Relaxed structures: R-3m TlSbTe2(01-12) on I4122 CdAs2(100)

2 cells of TlSbTe2(01-12) on 2 of CdAs2(100), with [20-2-1] along [01-1]; the film is strained by +4.4% and −0.9% in the plane and −2.2% along its normal. The learned potential PET-MAD placed the film on the substrate, for up to three pairs of terminations. DFT then relaxed up to 6 Å on each side of the interface, with the rest of the substrate held and the rest of the film rigid, and the same atoms of each slab alone.

The interface (48 As, 24 Cd, 14 Sb, 28 Te and 14 Tl atoms), relaxed in r2SCAN+rVV10:
128
Lattice="4.7008 7.9968 0 -4.7008 7.9968 0 0 0 64" pbc="T T F"
Cd 0.081 0.507 7.354
Cd 0.081 8.504 7.354
As -2.71 10.205 7.443
As 1.991 10.205 7.443
As 0.592 3.607 8.881
As 0.592 11.603 8.881
As -1.85 8.545 9.054
As 2.851 8.545 9.054
As -0.537 2.097 10.451
As -0.538 10.094 10.451
Cd 2.3 4.062 10.869
Cd 2.3 12.059 10.869
Cd -3.612 8.087 11.132
Cd 1.089 8.087 11.132
As -0.594 5.995 11.493
As -0.594 13.991 11.493
As 0.588 4.482 12.991
As -1.763 7.513 12.991
As 2.938 7.513 12.991
As 0.588 12.479 12.991
As -2.938 5.998 14.507
As 1.763 5.998 14.507
Cd 0 0 14.991
Cd -1.175 3.998 14.991
Cd 0 7.997 14.991
Cd -1.175 11.995 14.991
As -2.938 9.996 15.475
As 1.763 9.996 15.475
As 0.588 3.514 16.99
As -1.763 8.481 16.99
As 2.938 8.481 16.99
As 0.588 11.511 16.99
As -0.588 1.999 18.505
As -0.588 9.996 18.505
Cd -2.35 3.998 18.989
Cd 2.35 3.998 18.989
Cd -3.526 7.997 18.989
Cd 1.175 7.997 18.989
As -0.588 5.998 19.473
As -0.588 13.994 19.473
As 0.588 4.482 20.988
As -1.763 7.513 20.988
As 2.938 7.513 20.988
As 0.588 12.479 20.988
As -2.938 5.998 22.503
As 1.763 5.998 22.503
Cd 0 0 22.987
Cd -1.175 3.998 22.987
Cd 0 7.997 22.987
Cd -1.175 11.995 22.987
As -2.938 9.996 23.471
As 1.763 9.996 23.471
As 0.588 3.514 24.987
As -1.763 8.481 24.987
As 2.938 8.481 24.987
As 0.588 11.511 24.987
As -0.578 1.994 26.483
As -0.589 9.991 26.497
Cd 2.31 12.058 26.942
Cd -3.485 7.961 27.013
Cd 1.184 8.018 27.038
Cd -2.31 12.02 26.991
As -0.604 6.014 27.413
As -0.544 13.999 27.494
As 0.641 4.51 28.935
As -1.739 7.534 28.982
As 2.915 7.511 28.979
As 0.553 12.408 28.997
Cd -0.801 2.126 29.377
As -2.436 5.623 30.291
As 1.608 6.11 30.527
Cd -1.138 12.463 31.216
Tl -0.367 8.534 31.669
Te 2.563 10.478 31.796
Te -3.639 6.833 32.303
Tl 0.514 4.014 33.248
Sb 2.937 8.211 33.562
Sb 0.406 12.186 33.567
Te 0.744 9.258 35.133
Te 0.388 1.206 35.168
Te 3.052 5.308 35.269
Te -1.667 5.114 35.396
Sb 3.036 10.676 36.913
Tl -1.746 10.51 37.027
Tl 0.579 6.575 37.104
Sb 0.542 14.44 37.188
Te 3.147 7.856 38.743
Te 0.797 11.854 38.743
Te 0.433 3.682 38.925
Te -1.918 7.681 38.925
Sb 0.548 1.072 40.621
Sb -1.802 5.07 40.621
Tl 2.902 5.069 40.622
Tl 0.551 9.067 40.622
Te 3.018 10.448 42.321
Te 0.667 14.446 42.321
Te 0.303 6.274 42.503
Te -2.047 10.273 42.503
Sb 0.419 3.664 44.199
Sb -1.932 7.662 44.199
Tl 2.772 7.661 44.2
Tl 0.422 11.659 44.2
Te 0.537 1.045 45.898
Te -1.813 5.043 45.898
Te 2.524 4.868 46.08
Te 0.173 8.866 46.08
Sb 0.289 6.256 47.777
Sb -2.061 10.255 47.777
Tl 2.642 10.253 47.777
Tl 0.292 14.251 47.777
Te 0.408 3.637 49.476
Te -1.943 7.635 49.476
Te 2.394 7.46 49.658
Te 0.043 11.458 49.658
Tl 0.196 0.867 51.367
Tl -2.155 4.865 51.367
Sb 2.684 4.942 51.368
Sb 0.333 8.94 51.368
Te 2.373 10.089 53.117
Te 0.022 14.088 53.117
Te 0.396 6.266 53.218
Te -1.954 10.265 53.218
Sb 2.326 7.407 55.011
Sb -0.025 11.405 55.011
Tl 0.269 3.51 55.124
Tl -2.082 7.508 55.124
Te 2.741 4.936 56.672
Te 0.39 8.934 56.672

The strained slab of R-3m TlSbTe2(01-12) alone (14 Sb, 28 Te and 14 Tl atoms), relaxed in r2SCAN+rVV10:
56
Lattice="4.7008 7.9968 0 -4.7008 7.9968 0 0 0 38.4" pbc="T T F"
Te 2.833 10.403 6.725
Te 0.479 14.4 6.728
Tl 0.552 3.787 8.269
Tl -1.802 7.783 8.267
Sb 3.274 7.845 8.387
Sb 0.924 11.837 8.389
Te 0.436 1.063 10.21
Te -1.915 5.06 10.209
Te 0.822 9.259 10.242
Te -1.527 13.257 10.241
Tl 0.632 6.428 12.019
Tl -1.719 10.428 12.019
Sb 2.835 10.373 12.034
Sb 0.484 14.372 12.033
Te 3.122 7.861 13.743
Te 0.771 11.86 13.743
Te 0.407 3.687 13.926
Te -1.943 7.686 13.926
Sb 0.523 1.077 15.622
Sb -1.827 5.076 15.622
Tl 2.877 5.074 15.623
Tl 0.526 9.072 15.623
Te 2.992 10.453 17.321
Te 0.642 14.451 17.321
Te 0.278 6.279 17.503
Te -2.073 10.278 17.503
Sb 0.393 3.669 19.2
Sb -1.957 7.668 19.2
Tl 2.747 7.666 19.2
Tl 0.396 11.664 19.2
Te 0.512 1.05 20.899
Te -1.839 5.048 20.899
Te 2.498 4.873 21.081
Te 0.148 8.871 21.081
Sb 0.263 6.261 22.777
Sb -2.087 10.26 22.777
Tl 2.617 10.258 22.778
Tl 0.267 14.256 22.778
Te 0.382 3.642 24.477
Te -1.968 7.64 24.477
Te 2.368 7.465 24.659
Te 0.018 11.464 24.659
Tl 0.17 0.872 26.367
Tl -2.18 4.87 26.367
Sb 2.658 4.947 26.369
Sb 0.308 8.946 26.369
Te 2.347 10.095 28.118
Te -0.003 14.093 28.118
Te 0.371 6.271 28.219
Te -1.979 10.27 28.219
Sb 2.3 7.412 30.012
Sb -0.05 11.41 30.012
Tl 0.243 3.515 30.125
Tl -2.107 7.514 30.125
Te 2.715 4.941 31.673
Te 0.365 8.94 31.673
